Relaxed point defects in MgSnN2 (I41/amd)

Each is one defect in a periodic cell, named by the atoms that it adds and removes. Nearby atoms may have rearranged, and its site needn't be the most stable one. Unless it was free, the lattice is the bulk crystal's, which may come from another functional.

Sn in place of one Mg atom (Mg19N40Sn21, charge +2), loosely relaxed in r2SCAN:
80
Lattice="-8.9187 4.4593 0 -4.4593 -8.9187 0 4.4593 0 8.9757" pbc="T T T"
N -6.646 -5.571 1.039
N -2.277 -5.579 1.033
N -6.674 -1.114 1.03
N -2.229 -1.114 1.027
N -6.704 3.341 1.035
Mg -8.939 -5.582 1.128
Sn -4.464 -5.583 1.12
Sn -11.106 -3.393 1.12
Sn -6.735 -3.3 1.119
Sn -2.18 -3.303 1.118
Mg -8.899 -1.111 1.131
Mg -4.466 -1.098 1.108
Sn -6.688 1.114 1.119
Sn -2.273 1.076 1.119
Mg -8.912 3.322 1.108
N -4.461 -7.764 1.198
N -4.456 -3.394 1.197
N -8.922 -3.345 1.205
N -8.915 1.102 1.201
N -4.459 1.127 1.207
N -11.158 -3.345 3.274
N -6.68 -3.347 3.271
N -2.236 -3.347 3.272
N -6.689 1.113 3.277
N -2.223 1.115 3.272
Sn -4.461 -7.84 3.391
N -8.919 -5.568 3.447
Mg -6.711 -5.574 3.402
N -4.459 -5.574 3.376
Mg -2.207 -5.577 3.393
Sn -8.917 -3.346 3.372
Sn -4.46 -3.311 3.395
N -8.918 -1.12 3.429
Mg -6.687 -1.11 3.365
N -4.456 -1.118 3.438
Mg -2.228 -1.115 3.374
N -0.003 -1.119 3.444
Sn -8.911 1.106 3.364
Sn -4.466 1.117 3.368
Mg -6.688 3.338 3.37
N -4.457 -3.359 5.535
N 0 -3.359 5.531
N -8.918 -3.331 5.536
N -4.458 1.111 5.522
N 0 1.134 5.533
Mg -2.23 -7.809 5.608
Sn -4.466 -5.571 5.619
Mg -6.687 -3.346 5.613
Mg -2.228 -3.344 5.606
Sn -8.91 -1.114 5.589
Sn -4.449 -1.105 5.609
Sn 0.002 -1.118 5.614
Mg -6.686 1.112 5.599
Mg -2.232 1.113 5.613
Sn -4.463 3.338 5.607
N -6.677 -5.57 5.679
N -2.228 -5.574 5.67
N -6.696 -1.118 5.675
N -2.227 -1.117 5.688
N 2.228 -1.114 5.684
Sn -6.694 -5.582 7.846
N -4.459 -5.573 7.789
Sn -2.265 -5.576 7.82
N 0 -5.574 7.834
Mg -8.918 -3.366 7.814
Mg -4.457 -3.343 7.84
Mg 0.002 -3.324 7.812
Sn -6.649 -1.116 7.813
N -4.457 -1.119 7.776
Sn -2.227 -1.11 7.844
N 0.001 -1.116 7.772
Sn 2.227 -1.117 7.835
Mg -4.452 1.115 7.84
Mg -0.006 1.116 7.843
N -4.461 3.341 7.767
N -2.228 -7.796 7.941
N -2.227 -3.355 7.941
N 2.23 -3.355 7.94
N -6.692 -3.34 7.94
N -2.228 1.116 7.935

Mg in place of one Sn atom (Mg41N80Sn39, charge -2), relaxed in r2SCAN:
160
Lattice="8.9187 4.4593 -8.9757 4.4593 -8.9187 -8.9757 -4.4593 8.9187 -8.9757" pbc="T T T"
Mg 6.717 3.373 -23.56
N 6.642 5.573 -23.627
N 8.92 3.3 -23.495
N 8.921 1.108 -21.382
Sn 8.919 3.409 -21.359
Mg 6.724 5.574 -21.375
Mg 6.696 1.121 -21.315
Sn 4.463 3.348 -21.32
N 6.682 3.342 -21.237
N 6.681 7.807 -21.237
N 8.919 -1.114 -19.151
N 4.459 3.346 -19.156
N 8.919 3.337 -19.165
N 4.458 7.805 -19.156
Sn 6.689 -1.114 -19.072
Sn 11.153 -1.122 -19.065
Mg 4.452 1.116 -19.055
Mg 8.919 1.122 -19.092
Sn 2.227 3.337 -19.065
Sn 6.697 3.35 -19.08
Mg 4.462 5.574 -19.081
Sn 6.697 7.801 -19.08
Mg 4.46 10.037 -19.066
N 2.237 1.116 -18.981
N 6.689 1.116 -18.996
N 6.68 5.576 -18.983
N 2.233 -1.121 -16.908
N 6.689 -1.114 -16.91
N 11.145 -1.107 -16.908
N 6.69 3.347 -16.913
N 2.232 3.353 -16.908
N 2.229 7.804 -16.91
N 6.692 7.806 -16.913
N 8.911 -3.346 -16.763
Sn 11.211 -3.344 -16.787
Mg 4.454 -1.107 -16.83
Mg 8.924 -1.121 -16.829
N 0 1.115 -16.803
Sn 2.167 1.115 -16.787
N 4.466 1.118 -16.763
Sn 6.681 1.116 -16.83
N 8.914 1.118 -16.752
Mg 4.453 3.339 -16.83
Mg 8.917 3.345 -16.838
Sn 2.223 5.571 -16.825
Sn 6.687 5.575 -16.831
Mg 4.46 7.807 -16.826
N 4.46 10.026 -16.753
Mg 4.459 12.299 -16.771
N 4.458 5.578 -16.749
N 2.243 -3.352 -14.665
N 6.693 -3.348 -14.665
N 2.275 1.117 -14.651
N 6.684 1.119 -14.665
N 2.238 5.583 -14.663
N 6.69 5.578 -14.668
N 2.22 10.025 -14.663
Sn 4.458 -3.337 -14.586
Sn 8.946 -3.345 -14.596
Mg 2.202 -1.086 -14.586
Mg 6.688 -1.114 -14.587
Mg 11.175 -1.143 -14.585
Mg 0.001 1.116 -14.585
Sn 4.431 1.117 -14.596
Sn 8.918 1.109 -14.586
Mg 2.201 3.318 -14.586
Mg 6.685 3.344 -14.586
Sn -0.002 5.547 -14.572
Sn 4.452 5.574 -14.583
Mg 2.229 7.804 -14.585
Mg 6.688 7.808 -14.586
Sn 4.46 10.062 -14.573
N 8.911 -5.587 -14.506
N 4.468 -1.123 -14.508
N 8.91 -1.106 -14.508
N 8.915 3.347 -14.503
N -0.001 3.39 -14.519
N 4.467 3.359 -14.507
N -0.004 7.799 -14.506
N 4.463 7.81 -14.506
N 4.462 -3.343 -12.421
N 8.91 -3.345 -12.417
N 0 1.115 -12.366
Mg 2.195 1.116 -12.398
N 4.467 1.117 -12.417
N 8.915 1.115 -12.421
Sn 0 3.282 -12.383
N -0.002 5.582 -12.406
N 4.461 5.579 -12.418
N -0.003 10.03 -12.418
Sn 4.459 -5.572 -12.34
N 6.69 -5.576 -12.256
Mg 2.223 -3.338 -12.339
Mg 6.692 -3.345 -12.343
N 2.237 -1.117 -12.261
Sn 4.456 -1.108 -12.347
N 6.689 -1.114 -12.26
Sn 8.922 -1.12 -12.347
Mg 6.686 1.116 -12.343
N 2.237 3.349 -12.261
Sn 4.456 3.342 -12.344
N 6.688 3.349 -12.256
Sn 8.919 3.344 -12.34
Mg -2.224 5.569 -12.339
Mg 2.223 5.57 -12.339
Mg 6.688 5.576 -12.331
Sn 0 7.797 -12.342
N 2.23 7.805 -12.259
Sn 4.46 7.812 -12.342
N 6.691 7.803 -12.256
N 4.461 -5.565 -10.188
N 4.46 -1.116 -10.18
N 4.459 3.343 -10.18
N 8.917 3.336 -10.188
N -0.001 3.352 -10.19
N -0.001 7.804 -10.175
Mg 4.459 -7.803 -10.051
Mg 4.459 -3.346 -10.09
Sn 2.222 -1.111 -10.104
Sn 6.689 -1.114 -10.097
Mg 0 1.115 -10.145
Mg 4.457 1.116 -10.106
Sn 2.222 3.341 -10.104
Sn 6.692 3.353 -10.089
Mg -0.001 5.568 -10.116
Mg 4.466 5.574 -10.079
Sn -2.234 7.812 -10.089
N 2.231 -3.344 -10.015
N 6.69 -3.343 -10.016
N 2.238 1.114 -10.008
N 6.688 1.115 -10.016
N -2.231 5.575 -10.015
N 2.23 5.574 -10.02
N 6.681 5.575 -10.005
Sn 2.232 -3.347 -7.851
N 2.226 -1.116 -7.937
Sn 2.231 1.115 -7.856
Mg 0.001 3.346 -7.862
N 2.228 3.343 -7.938
N 6.686 3.337 -7.932
Mg 4.465 3.351 -7.854
Sn -2.233 5.578 -7.851
Sn 2.237 5.575 -7.854
Mg 4.459 -5.608 -7.795
N 4.458 -3.336 -7.777
Mg 4.458 -1.117 -7.85
N 0 1.116 -7.772
N 4.46 1.113 -7.773
Sn 6.695 1.119 -7.849
N 0.004 5.573 -7.776
N 2.215 -3.337 -5.689
N 2.228 1.111 -5.692
Mg 2.23 -1.118 -5.61
Sn 0 1.115 -5.609
Sn 4.465 1.116 -5.607
Mg 2.233 3.346 -5.61
N 0.004 3.343 -5.528
N 0 1.116 -3.446
Mg 2.23 1.114 -3.355
N 2.228 -1.112 -3.28
